Relaxed structures: Pm-3m Ti3AlN(100) on Pnma SrSnO3(010)

2 cells of Ti3AlN(100) on 1 of SrSnO3(010), with [01-1] along [001]; the film is strained by −1.6% and −1.6% in the plane and +1.9% along its normal. The learned potential PET-MAD placed the film on the substrate, for up to three pairs of terminations. DFT then relaxed up to 6 Å on each side of the interface, with the rest of the substrate held and the rest of the film rigid, and the same atoms of each slab alone.

The interface (6 Al, 6 N, 30 O, 10 Sn, 10 Sr and 18 Ti atoms), relaxed in r2SCAN+rVV10:
80
Lattice="5.7181 0 0 0 5.7189 0 0 0 44.8" pbc="T T F"
O 0.296 0.087 7.008
O 2.564 2.946 7.009
Sr 0.093 2.667 7.183
Sr 2.773 5.524 7.183
O 4.036 1.17 8.808
O 4.541 4.031 8.804
Sn 2.87 2.846 9.022
Sn 5.71 5.705 9.02
O 1.186 1.665 9.3
O 1.673 4.523 9.299
O 5.347 5.635 11.05
Sr 2.837 0.162 11.078
O 3.232 2.777 11.05
Sr 0.024 3.024 11.078
O 1.242 1.615 12.79
O 1.617 4.475 12.79
Sn 0 0 13.072
Sn 2.859 2.859 13.072
O 4.101 1.244 13.354
O 4.476 4.103 13.354
O 0.38 0.071 15.092
Sr 5.689 2.712 15.092
O 2.479 2.93 15.092
Sr 2.888 5.571 15.092
O 4.101 1.244 16.83
O 4.476 4.103 16.83
Sn 0 0 17.112
Sn 2.859 2.859 17.112
O 1.242 1.615 17.395
O 1.617 4.475 17.395
Sr 2.83 0.148 19.133
O 3.24 2.789 19.133
Sr 0.029 3.007 19.133
O 5.338 5.648 19.133
O 1.226 1.632 20.892
O 1.635 4.492 20.893
Sn 5.709 0.002 21.146
Sn 2.869 2.862 21.146
O 4.078 1.218 21.425
O 4.5 4.078 21.425
O 0.327 0.029 23.16
Sr 0.008 2.765 23.207
O 2.534 2.887 23.16
Sr 2.853 5.625 23.207
O 4.284 1.379 24.962
O 4.296 4.238 24.958
Sn 2.873 2.82 25.171
Sn 5.707 5.678 25.171
O 1.426 1.411 25.281
O 1.436 4.27 25.281
Ti 4.345 1.347 27.304
Ti 1.489 1.463 27.336
N 5.691 2.833 27.345
Ti 4.234 4.207 27.308
Ti 1.373 4.322 27.338
N 2.889 5.692 27.345
Al 2.848 2.845 29.443
Al 0.014 5.703 29.443
Ti 5.697 2.839 29.49
Ti 2.884 5.701 29.49
Ti 1.57 1.544 31.548
Ti 1.294 4.404 31.548
Ti 4.431 1.266 31.559
N 0.002 2.836 31.607
Ti 4.15 4.125 31.559
N 2.861 5.696 31.607
Ti 0.002 2.83 33.7
Al 2.861 2.832 33.676
Al 0.001 5.691 33.676
Ti 2.861 5.689 33.7
Ti 1.428 1.403 35.779
Ti 4.288 1.401 35.778
N 5.717 2.833 35.78
Ti 1.429 4.261 35.778
Ti 4.287 4.262 35.779
N 2.858 5.692 35.78
Al 2.86 2.833 37.776
Ti 5.717 2.831 37.822
Al 0.001 5.692 37.776
Ti 2.858 5.691 37.822

The strained slab of Pm-3m Ti3AlN(100) alone (6 Al, 6 N and 18 Ti atoms), relaxed in r2SCAN+rVV10:
30
Lattice="5.7181 0 0 0 5.7189 0 0 0 24" pbc="T T F"
N 0.006 2.831 6.686
N 2.865 5.691 6.686
Ti 1.436 1.402 7
Ti 4.295 1.402 7
Ti 1.436 4.261 7
Ti 4.295 4.261 7
Ti 0.007 2.831 8.942
Al 2.865 2.831 8.919
Al 0.006 5.691 8.919
Ti 2.866 5.691 8.942
Ti 1.436 1.402 11.029
Ti 4.296 1.401 11.029
N 0.006 2.831 11.044
Ti 1.437 4.261 11.029
Ti 4.295 4.261 11.029
N 2.866 5.691 11.044
Ti 0.007 2.83 13.145
Al 2.866 2.832 13.121
Al 0.007 5.692 13.121
Ti 2.866 5.69 13.145
Ti 1.433 1.403 15.224
Ti 4.293 1.401 15.223
N 0.004 2.833 15.226
Ti 1.434 4.261 15.223
Ti 4.292 4.262 15.224
N 2.864 5.692 15.226
Al 2.866 2.833 17.222
Al 0.006 5.692 17.222
Ti 0.004 2.831 17.268
Ti 2.863 5.691 17.268

The interface (6 Al, 6 N, 30 O, 10 Sn, 10 Sr and 18 Ti atoms), relaxed in r2SCAN+rVV10:
80
Lattice="5.7181 0 0 0 5.7189 0 0 0 44.8" pbc="T T F"
O 0.296 0.087 6.925
O 2.564 2.946 6.926
Sr 0.093 2.667 7.101
Sr 2.773 5.524 7.101
O 4.036 1.17 8.725
O 4.541 4.031 8.722
Sn 2.87 2.846 8.94
Sn 5.71 5.705 8.938
O 1.186 1.665 9.218
O 1.673 4.523 9.217
Sr 2.837 0.162 10.996
O 3.232 2.777 10.968
Sr 0.024 3.024 10.996
O 5.347 5.635 10.968
O 1.242 1.615 12.708
O 1.617 4.475 12.708
Sn 0 0 12.99
Sn 2.859 2.859 12.99
O 4.101 1.244 13.272
O 4.476 4.103 13.272
O 0.38 0.071 15.01
Sr 5.689 2.712 15.01
O 2.479 2.93 15.01
Sr 2.888 5.571 15.01
O 4.101 1.244 16.748
O 4.476 4.103 16.748
Sn 0 0 17.03
Sn 2.859 2.859 17.03
O 1.242 1.615 17.312
O 1.617 4.475 17.312
Sr 2.83 0.148 19.05
O 3.24 2.789 19.05
Sr 0.029 3.007 19.05
O 5.338 5.648 19.05
O 1.261 1.585 20.76
O 1.582 4.439 20.776
Sn 2.844 2.851 21.065
Sn 5.717 5.709 21.076
O 4.112 1.26 21.31
O 4.438 4.121 21.307
Sr 5.689 2.667 22.928
Sr 2.866 5.556 22.996
O 0.467 0.124 23.105
O 2.361 2.935 23.122
O 4.179 1.299 24.437
O 4.467 4.138 24.372
Sn 3.073 2.876 25.058
Sn 5.544 5.677 25.105
O 1.782 5.002 25.505
O 0.597 1.859 26.088
Ti 4.89 1.819 27.405
Al 1.882 1.935 27.432
Ti 1.967 4.789 27.375
Al 4.802 4.783 27.633
Ti 3.232 0.642 29.501
N 4.781 1.965 29.52
Ti 0.639 3.249 29.505
Ti 3.468 3.496 29.534
N 1.925 4.814 29.531
Ti 0.386 0.406 29.554
Ti 4.787 1.95 31.642
Ti 1.927 4.809 31.643
Al 1.927 1.951 31.651
Al 4.779 4.814 31.652
N 4.781 1.954 33.747
N 1.922 4.814 33.747
Ti 0.493 0.526 33.76
Ti 3.351 0.525 33.757
Ti 0.492 3.384 33.757
Ti 3.352 3.385 33.76
Al 1.925 1.955 35.847
Ti 4.783 1.956 35.841
Ti 1.924 4.815 35.841
Al 4.784 4.815 35.847
Ti 0.495 0.524 37.74
Ti 3.352 0.524 37.742
Ti 0.493 3.384 37.742
Ti 3.355 3.383 37.74
N 4.784 1.953 38.082
N 1.925 4.812 38.082

The strained slab of Pm-3m Ti3AlN(100) alone (6 Al, 6 N and 18 Ti atoms), relaxed in r2SCAN+rVV10:
30
Lattice="5.7181 0 0 0 5.7189 0 0 0 24" pbc="T T F"
Al 1.819 1.881 6.715
Ti 4.678 1.881 6.699
Ti 1.819 4.74 6.699
Al 4.678 4.74 6.715
N 4.678 1.881 8.735
N 1.819 4.74 8.735
Ti 0.389 0.451 8.773
Ti 3.248 0.451 8.773
Ti 0.389 3.31 8.773
Ti 3.248 3.311 8.773
Al 1.819 1.881 10.834
Ti 4.678 1.881 10.835
Ti 1.819 4.74 10.835
Al 4.678 4.74 10.834
Ti 0.389 0.451 12.946
Ti 3.248 0.45 12.943
N 4.678 1.88 12.933
Ti 0.389 3.31 12.943
Ti 3.248 3.311 12.946
N 1.818 4.739 12.933
Al 1.821 1.881 15.033
Ti 4.679 1.881 15.027
Ti 1.82 4.74 15.027
Al 4.68 4.74 15.033
Ti 0.392 0.449 16.926
Ti 3.248 0.45 16.928
Ti 0.389 3.309 16.928
Ti 3.251 3.309 16.926
N 4.68 1.878 17.268
N 1.821 4.738 17.268

The interface (6 Al, 6 N, 30 O, 10 Sn, 10 Sr and 18 Ti atoms), relaxed in r2SCAN+rVV10:
80
Lattice="5.7181 0 0 0 5.7189 0 0 0 44.8" pbc="T T F"
O 1.209 1.628 6.75
O 1.644 4.476 6.765
Sn 2.815 2.835 7.009
Sn 0.05 5.699 7.016
O 4.165 1.298 7.208
O 4.42 4.159 7.208
Sr 5.684 2.725 8.936
Sr 2.896 5.584 8.933
O 0.364 0.062 9.008
O 2.497 2.914 9.005
O 4.093 1.234 10.727
O 4.482 4.096 10.724
Sn 2.861 2.86 11.02
Sn 5.717 5.718 11.02
O 1.242 1.615 11.295
O 1.617 4.475 11.295
Sr 2.83 0.148 13.033
O 3.24 2.789 13.033
Sr 0.029 3.007 13.033
O 5.338 5.648 13.033
O 1.242 1.615 14.771
O 1.617 4.475 14.771
Sn 0 0 15.054
Sn 2.859 2.859 15.054
O 4.101 1.244 15.336
O 4.476 4.103 15.336
O 0.38 0.071 17.074
Sr 5.689 2.712 17.074
O 2.479 2.93 17.074
Sr 2.888 5.571 17.074
O 4.101 1.244 18.812
O 4.476 4.103 18.812
Sn 0 0 19.094
Sn 2.859 2.859 19.094
O 1.242 1.615 19.376
O 1.617 4.475 19.376
Sr 2.838 0.121 21.055
O 3.204 2.818 21.136
Sr 0.022 2.981 21.055
O 5.374 5.677 21.136
O 1.409 1.473 22.999
O 1.453 4.332 23
Sn 5.693 0.025 23.167
Sn 2.886 2.884 23.167
O 4.269 1.431 23.405
O 4.31 4.29 23.406
Sr 2.774 0.012 24.857
Sr 0.088 2.87 24.857
O 0.217 0.024 25.343
O 2.645 2.883 25.343
Ti 0.035 0.019 27.337
Ti 2.828 2.878 27.337
Al 2.896 0.018 27.809
Al 5.686 2.878 27.809
N 0.005 0.018 29.479
N 2.859 2.877 29.479
Ti 1.432 1.447 29.638
Ti 1.432 4.307 29.638
Ti 4.291 1.447 29.676
Ti 4.291 4.307 29.676
Ti 0.012 0.017 31.648
Ti 2.852 2.877 31.648
Al 2.86 0.017 31.669
Al 0.004 2.877 31.669
N 0.003 0.017 33.75
N 2.862 2.876 33.75
Ti 1.432 1.446 33.76
Ti 4.292 1.447 33.762
Ti 1.433 4.307 33.762
Ti 4.291 4.306 33.76
Ti 0.004 0.018 35.843
Al 2.865 0.018 35.85
Al 0.005 2.877 35.85
Ti 2.863 2.877 35.843
Ti 1.432 1.446 37.745
Ti 4.294 1.445 37.743
Ti 1.435 4.305 37.743
Ti 4.291 4.305 37.745
N 0.005 0.015 38.085
N 2.864 2.874 38.085
